Relaxed structures from a DFT study of gaseous Mo(NtBu)2(OH)2; name: bis(tert-butylimido)dihydroxomolybdenum

They can include metastable forms and fragments. An ion may have rearranged or come apart. Learned potentials proposed many of the starting structures.

The neutral form of Mo(NtBu)2(OH)2 (8 C, 20 H, 1 Mo, 2 N and 2 O atoms, singlet), relaxed in ωB97X-D3(BJ):
33
pbc="F F F"
Mo 1.128 1.444 0.543
C -1.152 0.795 -2.452
C -1.544 1.348 -1.075
C -2.325 2.661 -1.23
C -2.377 0.324 -0.293
N -0.33 1.642 -0.344
H -0.533 1.525 -2.994
H -0.572 -0.133 -2.342
H -2.051 0.579 -3.052
H -1.718 3.406 -1.766
H -2.586 3.072 -0.242
H -3.256 2.493 -1.795
H -1.824 -0.62 -0.182
H -3.323 0.113 -0.816
H -2.61 0.706 0.713
C 2.66 -2.223 1.407
C 1.307 -1.649 0.961
C 0.224 -1.971 2
C 0.924 -2.202 -0.417
N 1.445 -0.21 0.882
H 2.95 -1.805 2.383
H 2.605 -3.319 1.496
H 3.444 -1.972 0.676
H 0.495 -1.547 2.978
H -0.741 -1.54 1.695
H 0.105 -3.061 2.108
H -0.046 -1.797 -0.74
H 0.849 -3.301 -0.387
H 1.681 -1.924 -1.167
O 0.954 2.335 2.225
H 0.291 3.03 2.297
O 2.541 2.132 -0.543
H 3.384 1.667 -0.527

The cation of Mo(NtBu)2(OH)2 (8 C, 20 H, 1 Mo, 2 N and 2 O atoms, charge +1, doublet), relaxed in ωB97X-D3(BJ):
33
pbc="F F F"
Mo 1.521 0.975 0.228
C 0.023 0.439 -3.386
C -0.601 1.046 -2.124
C -1.019 2.508 -2.338
C -1.783 0.198 -1.616
N 0.379 1.013 -1.067
H 0.896 1.024 -3.712
H 0.335 -0.601 -3.208
H -0.717 0.444 -4.2
H -0.16 3.12 -2.653
H -1.443 2.934 -1.417
H -1.783 2.555 -3.127
H -1.467 -0.837 -1.419
H -2.563 0.182 -2.392
H -2.21 0.63 -0.699
C 1.17 -1.368 3.245
C 0.207 -1.294 2.039
C -1.2 -0.87 2.483
C 0.191 -2.618 1.265
N 0.741 -0.27 1.184
H 1.206 -0.409 3.782
H 0.803 -2.142 3.935
H 2.185 -1.642 2.922
H -1.17 0.089 3.02
H -1.87 -0.775 1.616
H -1.616 -1.634 3.158
H -0.461 -2.546 0.382
H -0.196 -3.418 1.913
H 1.205 -2.894 0.939
O 1.605 2.589 1.122
H 1.005 3.268 1.449
O 3.2 0.46 -0.346
H 3.586 -0.157 -0.977

The anion of Mo(NtBu)2(OH)2 (8 C, 20 H, 1 Mo, 2 N and 2 O atoms, charge -1, doublet), relaxed in ωB97X-D3(BJ):
33
pbc="F F F"
Mo 1.213 1.124 0.261
C -1.804 2.878 -1.383
C -1.773 1.472 -0.757
C -2.723 1.42 0.451
C -2.205 0.428 -1.802
N -0.443 1.18 -0.311
H -1.484 3.623 -0.638
H -1.099 2.925 -2.228
H -2.814 3.143 -1.745
H -2.395 2.145 1.213
H -2.696 0.417 0.906
H -3.764 1.651 0.16
H -1.509 0.444 -2.656
H -3.227 0.624 -2.173
H -2.176 -0.58 -1.36
C 2.55 -2.698 0.033
C 1.474 -1.909 0.8
C 1.519 -2.296 2.29
C 0.087 -2.243 0.226
N 1.765 -0.505 0.684
H 3.548 -2.457 0.433
H 2.388 -3.789 0.111
H 2.533 -2.414 -1.031
H 2.504 -2.044 2.713
H 0.757 -1.726 2.845
H 1.332 -3.376 2.435
H -0.683 -1.652 0.746
H -0.147 -3.318 0.326
H 0.045 -1.963 -0.838
O 1.662 2.502 1.621
H 2.33 3.079 1.227
O 2.529 2.164 -0.854
H 2.706 1.75 -1.703
